Relaxed structures from a DFT study of NH2 adsorbed on bare anatase TiO2(101)

They can include metastable forms and reference structures, such as a clean host or a free molecule. Learned potentials proposed many of the starting structures, and made any amorphous part.

A slab (H2NO96Ti48, net moment 1 μB), relaxed in r2SCAN+rVV10 with the first 36 atoms held:
147
Lattice="11.3252 0 0 0 10.2475 0 0 0 30" pbc="T T F"
O 3.773 1.525 5
O 7.548 1.525 5
O 11.323 1.525 5
O 1.885 6.649 5
O 5.661 6.649 5
O 9.436 6.649 5
O 1.886 3.627 5.66
O 5.661 3.627 5.66
O 9.436 3.627 5.66
O 3.773 8.751 5.66
O 7.548 8.751 5.66
O 11.323 8.751 5.66
Ti 3.774 3.12 5.878
Ti 7.549 3.12 5.878
Ti 11.324 3.12 5.878
Ti 1.886 8.243 5.878
Ti 5.661 8.243 5.878
Ti 9.436 8.243 5.878
Ti 3.773 0.345 6.408
Ti 7.548 0.345 6.408
Ti 11.323 0.345 6.408
O 3.773 5.083 6.402
O 7.548 5.083 6.402
O 11.323 5.083 6.402
Ti 1.885 5.469 6.408
Ti 5.66 5.469 6.408
Ti 9.435 5.469 6.408
O 1.886 10.207 6.402
O 5.661 10.207 6.402
O 9.436 10.207 6.402
O 3.773 2.171 7.378
O 7.549 2.171 7.378
O 11.324 2.171 7.378
O 1.886 7.295 7.378
O 5.661 7.295 7.378
O 9.436 7.295 7.378
O 3.774 10.166 8.45
O 7.548 10.165 8.449
O 11.323 10.166 8.45
O 1.886 5.036 8.459
O 5.66 5.039 8.451
O 9.437 5.039 8.451
Ti 0 1.672 9.32
Ti 3.772 1.672 9.32
Ti 7.548 1.672 9.32
Ti 1.886 6.78 9.32
Ti 5.661 6.793 9.322
Ti 9.436 6.793 9.322
O 1.886 2.071 9.373
O 5.66 2.071 9.37
O 9.436 2.071 9.37
O -0.001 7.19 9.371
O 3.773 7.19 9.371
O 7.548 7.192 9.369
O 7.548 3.565 9.947
O 1.886 8.688 9.935
O 5.66 8.688 9.938
O 9.436 8.688 9.938
O 3.773 3.564 9.951
O 11.324 3.564 9.951
Ti 1.886 3.947 10.016
Ti 5.66 3.952 9.992
Ti 9.436 3.952 9.992
Ti 0.002 9.071 9.985
Ti 3.77 9.071 9.985
Ti 7.548 9.074 9.985
O 0.003 0.61 10.844
O 3.769 0.61 10.844
O 7.548 0.608 10.841
O 5.662 5.732 10.845
O 9.434 5.732 10.844
O 1.886 5.73 10.85
O 0.002 8.652 11.95
O 3.77 8.652 11.95
O 1.886 3.52 11.988
O 5.657 3.528 11.964
O 9.439 3.528 11.963
O 7.548 8.652 11.954
Ti 0 0.194 12.802
Ti 3.771 0.194 12.802
Ti 7.548 0.19 12.806
Ti 1.886 5.288 12.82
Ti 5.661 5.31 12.816
Ti 9.435 5.311 12.816
O 1.886 0.574 12.877
O 5.66 0.579 12.856
O 9.436 0.579 12.855
O -0.001 5.693 12.859
O 3.773 5.693 12.859
O 7.548 5.693 12.862
O 7.548 2.07 13.43
O 1.886 7.192 13.431
O 5.662 7.191 13.426
O 9.435 7.191 13.425
O 3.773 2.063 13.457
O 11.323 2.063 13.457
Ti 5.661 2.469 13.486
Ti 9.435 2.47 13.486
Ti 0.003 7.586 13.466
Ti 3.769 7.586 13.466
Ti 7.548 7.594 13.475
Ti 1.885 2.457 13.557
O 3.784 9.341 14.337
O 7.549 9.346 14.344
O 11.313 9.341 14.337
O 1.886 4.234 14.373
O 5.658 4.227 14.357
O 9.438 4.227 14.357
O 5.682 1.981 15.431
O 9.414 1.981 15.43
O 3.78 7.096 15.418
O 7.549 7.094 15.427
O 11.316 7.096 15.418
O 1.886 1.987 15.487
Ti 0.002 8.942 16.349
O 1.886 9.341 16.337
Ti 1.886 3.781 16.409
Ti 5.657 3.808 16.4
Ti 9.441 3.808 16.4
O -0.001 4.197 16.407
O 3.773 4.197 16.408
O 7.549 4.197 16.404
Ti 3.769 8.942 16.35
Ti 7.548 8.919 16.386
O 5.665 9.313 16.373
O 9.432 9.313 16.374
Ti 5.673 1.025 16.923
Ti 9.423 1.025 16.923
Ti 7.549 6.149 16.928
Ti 0.007 6.162 16.923
Ti 3.765 6.162 16.923
O 3.798 0.525 17.131
O 11.299 0.526 17.128
Ti 1.885 1.009 17.065
O 7.548 0.511 17.169
O 1.886 5.658 17.155
O 5.657 5.654 17.159
O 9.44 5.654 17.159
O 5.659 2.623 17.807
O 9.438 2.623 17.806
O 0.039 7.776 17.789
O 3.734 7.775 17.789
O 7.548 7.751 17.803
O 1.886 2.656 17.857
N 1.883 10.243 19.049
H 1.856 9.224 19.133
H 1.912 0.417 19.976

A slab (H2NO96Ti48, net moment 1 μB), relaxed in r2SCAN+rVV10 with the first 36 atoms held:
147
Lattice="11.3252 0 0 0 10.2475 0 0 0 30" pbc="T T F"
O 3.773 1.525 5
O 7.548 1.525 5
O 11.323 1.525 5
O 1.885 6.649 5
O 5.661 6.649 5
O 9.436 6.649 5
O 1.886 3.627 5.66
O 5.661 3.627 5.66
O 9.436 3.627 5.66
O 3.773 8.751 5.66
O 7.548 8.751 5.66
O 11.323 8.751 5.66
Ti 3.774 3.12 5.878
Ti 7.549 3.12 5.878
Ti 11.324 3.12 5.878
Ti 1.886 8.243 5.878
Ti 5.661 8.243 5.878
Ti 9.436 8.243 5.878
Ti 3.773 0.345 6.408
Ti 7.548 0.345 6.408
Ti 11.323 0.345 6.408
O 3.773 5.083 6.402
O 7.548 5.083 6.402
O 11.323 5.083 6.402
Ti 1.885 5.469 6.408
Ti 5.66 5.469 6.408
Ti 9.435 5.469 6.408
O 1.886 10.207 6.402
O 5.661 10.207 6.402
O 9.436 10.207 6.402
O 3.773 2.171 7.378
O 7.549 2.171 7.378
O 11.324 2.171 7.378
O 1.886 7.295 7.378
O 5.661 7.295 7.378
O 9.436 7.295 7.378
O 3.774 10.166 8.45
O 7.548 10.165 8.449
O 11.323 10.166 8.45
O 1.886 5.036 8.459
O 5.66 5.039 8.451
O 9.437 5.039 8.451
Ti 0 1.672 9.32
Ti 3.772 1.672 9.32
Ti 7.548 1.672 9.32
Ti 1.886 6.78 9.32
Ti 5.661 6.793 9.322
Ti 9.436 6.793 9.322
O 1.886 2.071 9.373
O 5.66 2.071 9.37
O 9.436 2.071 9.371
O -0.001 7.19 9.371
O 3.773 7.19 9.371
O 7.548 7.192 9.369
O 7.548 3.565 9.947
O 1.886 8.688 9.935
O 5.66 8.688 9.938
O 9.436 8.688 9.938
O 3.773 3.564 9.951
O 11.324 3.564 9.951
Ti 1.886 3.947 10.017
Ti 5.66 3.952 9.992
Ti 9.436 3.952 9.992
Ti 0.002 9.071 9.984
Ti 3.77 9.071 9.985
Ti 7.548 9.074 9.985
O 0.003 0.61 10.844
O 3.769 0.61 10.844
O 7.548 0.608 10.841
O 5.662 5.732 10.845
O 9.434 5.732 10.844
O 1.886 5.73 10.85
O 0.002 8.652 11.95
O 1.886 3.52 11.988
O 5.657 3.528 11.963
O 9.44 3.528 11.963
O 3.77 8.652 11.95
O 7.548 8.652 11.953
Ti 0 0.195 12.801
Ti 3.772 0.194 12.803
Ti 7.548 0.19 12.806
Ti 1.886 5.288 12.82
Ti 5.661 5.31 12.816
Ti 9.436 5.31 12.816
O 1.886 0.574 12.878
O 5.66 0.579 12.856
O 9.436 0.578 12.856
O -0.001 5.693 12.859
O 3.773 5.693 12.859
O 7.548 5.693 12.862
O 7.548 2.07 13.429
O 1.886 7.192 13.432
O 5.662 7.191 13.426
O 9.435 7.191 13.425
O 3.773 2.063 13.457
O 11.323 2.063 13.457
Ti 5.661 2.469 13.486
Ti 9.435 2.469 13.486
Ti 0.003 7.586 13.465
Ti 3.769 7.586 13.467
Ti 7.548 7.593 13.475
Ti 1.886 2.457 13.557
O 3.784 9.341 14.338
O 7.548 9.346 14.344
O 11.313 9.341 14.336
O 1.886 4.234 14.373
O 5.659 4.226 14.357
O 9.439 4.227 14.357
O 5.682 1.98 15.43
O 9.414 1.981 15.43
O 3.78 7.096 15.418
O 7.549 7.094 15.427
O 11.315 7.095 15.418
O 1.885 1.987 15.487
Ti 0.002 8.943 16.346
O 1.886 9.341 16.337
Ti 1.886 3.781 16.41
Ti 5.657 3.807 16.4
Ti 9.441 3.808 16.4
O -0.001 4.197 16.408
O 3.773 4.196 16.407
O 7.549 4.197 16.404
Ti 3.769 8.941 16.352
Ti 7.548 8.919 16.386
O 5.665 9.313 16.374
O 9.432 9.313 16.373
Ti 5.673 1.025 16.923
Ti 9.423 1.025 16.923
Ti 7.549 6.149 16.928
Ti 0.007 6.162 16.923
Ti 3.765 6.161 16.923
O 3.798 0.525 17.131
O 11.299 0.525 17.128
Ti 1.886 1.008 17.065
O 7.548 0.51 17.169
O 1.886 5.658 17.155
O 5.657 5.653 17.158
O 9.441 5.654 17.159
O 5.66 2.623 17.806
O 9.439 2.623 17.806
O 0.042 7.777 17.789
O 3.735 7.774 17.789
O 7.548 7.75 17.803
O 1.887 2.656 17.857
N 1.869 10.239 19.048
H 1.762 9.225 19.13
H 1.954 0.405 19.976

A slab (H2NO96Ti48, net moment 1 μB), relaxed in r2SCAN+rVV10 with the first 36 atoms held:
147
Lattice="11.3252 0 0 0 10.2475 0 0 0 30" pbc="T T F"
O 3.773 1.525 5
O 7.548 1.525 5
O 11.323 1.525 5
O 1.885 6.649 5
O 5.661 6.649 5
O 9.436 6.649 5
O 1.886 3.627 5.66
O 5.661 3.627 5.66
O 9.436 3.627 5.66
O 3.773 8.751 5.66
O 7.548 8.751 5.66
O 11.323 8.751 5.66
Ti 3.774 3.12 5.878
Ti 7.549 3.12 5.878
Ti 11.324 3.12 5.878
Ti 1.886 8.243 5.878
Ti 5.661 8.243 5.878
Ti 9.436 8.243 5.878
Ti 3.773 0.345 6.408
Ti 7.548 0.345 6.408
Ti 11.323 0.345 6.408
O 3.773 5.083 6.402
O 7.548 5.083 6.402
O 11.323 5.083 6.402
Ti 1.885 5.469 6.408
Ti 5.66 5.469 6.408
Ti 9.435 5.469 6.408
O 1.886 10.207 6.402
O 5.661 10.207 6.402
O 9.436 10.207 6.402
O 3.773 2.171 7.378
O 7.549 2.171 7.378
O 11.324 2.171 7.378
O 1.886 7.295 7.378
O 5.661 7.295 7.378
O 9.436 7.295 7.378
O 3.774 10.166 8.45
O 7.548 10.165 8.449
O 11.323 10.166 8.45
O 1.886 5.036 8.459
O 5.66 5.039 8.451
O 9.437 5.039 8.451
Ti 0 1.672 9.32
Ti 3.772 1.672 9.32
Ti 7.548 1.671 9.32
Ti 1.886 6.78 9.32
Ti 5.661 6.793 9.322
Ti 9.436 6.793 9.322
O 1.886 2.071 9.373
O 5.66 2.071 9.37
O 9.436 2.071 9.371
O -0.001 7.19 9.371
O 3.773 7.19 9.371
O 7.548 7.192 9.369
O 7.548 3.565 9.947
O 1.886 8.688 9.935
O 5.66 8.688 9.938
O 9.436 8.688 9.938
O 3.773 3.564 9.951
O 11.324 3.564 9.951
Ti 1.886 3.947 10.017
Ti 5.66 3.952 9.992
Ti 9.436 3.952 9.992
Ti 0.002 9.071 9.985
Ti 3.77 9.071 9.985
Ti 7.548 9.074 9.985
O 0.003 0.61 10.844
O 3.769 0.61 10.844
O 7.548 0.608 10.841
O 5.662 5.732 10.844
O 9.435 5.732 10.844
O 1.886 5.73 10.85
O 0.002 8.652 11.95
O 1.886 3.52 11.988
O 5.657 3.528 11.963
O 9.44 3.528 11.963
O 3.77 8.652 11.95
O 7.548 8.652 11.953
Ti 0 0.194 12.802
Ti 3.771 0.194 12.803
Ti 7.548 0.19 12.806
Ti 1.886 5.288 12.82
Ti 5.661 5.31 12.816
Ti 9.436 5.31 12.816
O 1.886 0.574 12.878
O 5.66 0.578 12.856
O 9.436 0.578 12.856
O -0.001 5.693 12.859
O 3.773 5.693 12.859
O 7.548 5.693 12.862
O 7.548 2.07 13.429
O 1.886 7.192 13.432
O 5.662 7.191 13.426
O 9.435 7.191 13.425
O 3.773 2.063 13.457
O 11.323 2.063 13.457
Ti 5.661 2.469 13.486
Ti 9.435 2.469 13.486
Ti 0.003 7.586 13.466
Ti 3.769 7.586 13.466
Ti 7.548 7.593 13.475
Ti 1.886 2.457 13.557
O 3.784 9.341 14.338
O 7.548 9.346 14.344
O 11.313 9.341 14.337
O 1.886 4.234 14.373
O 5.659 4.226 14.357
O 9.439 4.227 14.357
O 5.682 1.98 15.43
O 9.414 1.981 15.43
O 3.781 7.096 15.418
O 7.549 7.094 15.427
O 11.316 7.095 15.418
O 1.885 1.987 15.487
Ti 0.002 8.942 16.349
O 1.886 9.34 16.338
Ti 1.886 3.781 16.41
Ti 5.657 3.808 16.4
Ti 9.441 3.808 16.4
O -0.001 4.197 16.407
O 3.773 4.196 16.408
O 7.549 4.197 16.403
Ti 3.769 8.942 16.351
Ti 7.548 8.919 16.386
O 5.665 9.313 16.374
O 9.432 9.313 16.373
Ti 5.674 1.025 16.923
Ti 9.423 1.025 16.922
Ti 7.549 6.149 16.928
Ti 0.007 6.162 16.923
Ti 3.765 6.161 16.923
O 3.798 0.525 17.13
O 11.299 0.525 17.129
Ti 1.886 1.008 17.065
O 7.548 0.51 17.169
O 1.886 5.658 17.155
O 5.657 5.654 17.159
O 9.441 5.654 17.159
O 5.66 2.623 17.806
O 9.438 2.623 17.806
O 0.039 7.776 17.789
O 3.734 7.774 17.789
O 7.549 7.75 17.803
O 1.887 2.656 17.857
N 1.882 10.242 19.05
H 1.848 9.223 19.133
H 1.911 0.415 19.978

A slab (H2NO96Ti48, net moment 1 μB), relaxed in r2SCAN+rVV10 with the first 36 atoms held:
147
Lattice="11.3252 0 0 0 10.2475 0 0 0 30" pbc="T T F"
O 3.773 1.525 5
O 7.548 1.525 5
O 11.323 1.525 5
O 1.885 6.649 5
O 5.661 6.649 5
O 9.436 6.649 5
O 1.886 3.627 5.66
O 5.661 3.627 5.66
O 9.436 3.627 5.66
O 3.773 8.751 5.66
O 7.548 8.751 5.66
O 11.323 8.751 5.66
Ti 3.774 3.12 5.878
Ti 7.549 3.12 5.878
Ti 11.324 3.12 5.878
Ti 1.886 8.243 5.878
Ti 5.661 8.243 5.878
Ti 9.436 8.243 5.878
Ti 3.773 0.345 6.408
Ti 7.548 0.345 6.408
Ti 11.323 0.345 6.408
O 3.773 5.083 6.402
O 7.548 5.083 6.402
O 11.323 5.083 6.402
Ti 1.885 5.469 6.408
Ti 5.66 5.469 6.408
Ti 9.435 5.469 6.408
O 1.886 10.207 6.402
O 5.661 10.207 6.402
O 9.436 10.207 6.402
O 3.773 2.171 7.378
O 7.549 2.171 7.378
O 11.324 2.171 7.378
O 1.886 7.295 7.378
O 5.661 7.295 7.378
O 9.436 7.295 7.378
O 1.887 5.034 8.453
O 5.661 5.037 8.454
O 9.437 5.038 8.454
O 3.773 10.165 8.451
O 7.548 10.164 8.451
O 11.322 10.164 8.452
Ti 3.781 1.666 9.316
Ti 7.55 1.664 9.318
Ti 11.32 1.664 9.318
Ti 1.882 6.793 9.301
Ti 5.661 6.788 9.319
Ti 9.433 6.787 9.319
O 1.887 2.062 9.378
O 5.662 2.063 9.381
O 9.437 2.061 9.381
O 3.77 7.181 9.383
O 7.548 7.184 9.382
O 11.323 7.183 9.383
O 0 3.563 9.94
O 3.775 3.563 9.945
O 7.55 3.563 9.945
O 1.884 8.686 9.929
O 5.659 8.688 9.931
O 9.435 8.688 9.934
Ti 1.886 3.928 9.986
Ti 5.665 3.948 9.995
Ti 9.436 3.945 9.994
Ti 3.772 9.065 9.984
Ti 7.547 9.068 9.988
Ti 11.321 9.068 9.99
O 7.55 0.603 10.85
O 1.877 5.722 10.846
O 0.004 0.606 10.853
O 3.774 0.606 10.851
O 5.663 5.726 10.853
O 9.431 5.724 10.854
O 3.77 8.644 11.949
O 1.885 3.506 11.983
O 5.661 3.519 11.972
O 9.45 3.513 11.968
O 7.544 8.642 11.955
O 11.321 8.646 11.958
Ti 1.875 5.329 12.737
Ti 3.793 0.18 12.79
Ti 7.555 0.176 12.799
Ti 11.314 0.178 12.803
Ti 5.655 5.302 12.807
Ti 9.426 5.298 12.803
O 1.891 0.567 12.886
O 5.664 0.556 12.88
O 9.44 0.555 12.878
O 3.765 5.679 12.861
O 7.541 5.664 12.893
O 11.319 5.668 12.889
O 7.553 2.061 13.421
O 1.878 7.186 13.415
O 5.657 7.184 13.417
O 9.43 7.183 13.411
O 0.005 2.054 13.468
O 3.78 2.05 13.459
Ti 1.892 2.417 13.492
Ti 5.669 2.461 13.49
Ti 9.435 2.461 13.493
Ti 3.769 7.57 13.461
Ti 7.544 7.579 13.475
Ti 11.313 7.579 13.475
O 3.776 9.319 14.347
O 1.908 4.241 14.372
O 5.615 4.206 14.387
O 9.417 4.197 14.374
O 0 9.327 14.357
O 7.554 9.32 14.357
O 9.428 1.939 15.446
O 5.724 1.958 15.433
O 3.778 7.063 15.409
O 7.548 7.061 15.427
O 11.287 7.081 15.425
O 1.91 2.004 15.512
Ti 1.864 3.888 16.197
Ti 3.808 8.912 16.323
Ti 5.644 3.771 16.388
Ti 9.42 3.773 16.382
O 11.312 4.164 16.404
Ti 7.566 8.882 16.371
Ti 11.303 8.903 16.368
O 1.879 9.345 16.387
O 5.677 9.263 16.397
O 9.442 9.282 16.398
O 3.729 4.114 16.535
O 7.525 4.134 16.458
Ti 5.696 0.99 16.912
Ti 7.533 6.12 16.929
Ti 11.291 6.142 16.926
Ti 3.763 6.152 16.927
O 3.802 0.503 17.035
Ti 1.882 0.935 16.975
Ti 9.434 1.008 16.952
O 5.64 5.621 17.128
O 9.419 5.617 17.143
O 1.864 5.665 17.076
O 7.56 0.48 17.166
O 11.322 0.482 17.195
O 5.591 2.558 17.827
O 9.443 2.598 17.82
O 0.002 7.734 17.8
O 3.757 7.744 17.779
O 7.552 7.712 17.803
O 1.55 2.726 17.941
N 2.399 1.954 18.756
H 3.345 2.344 18.784
H 1.981 1.896 19.679
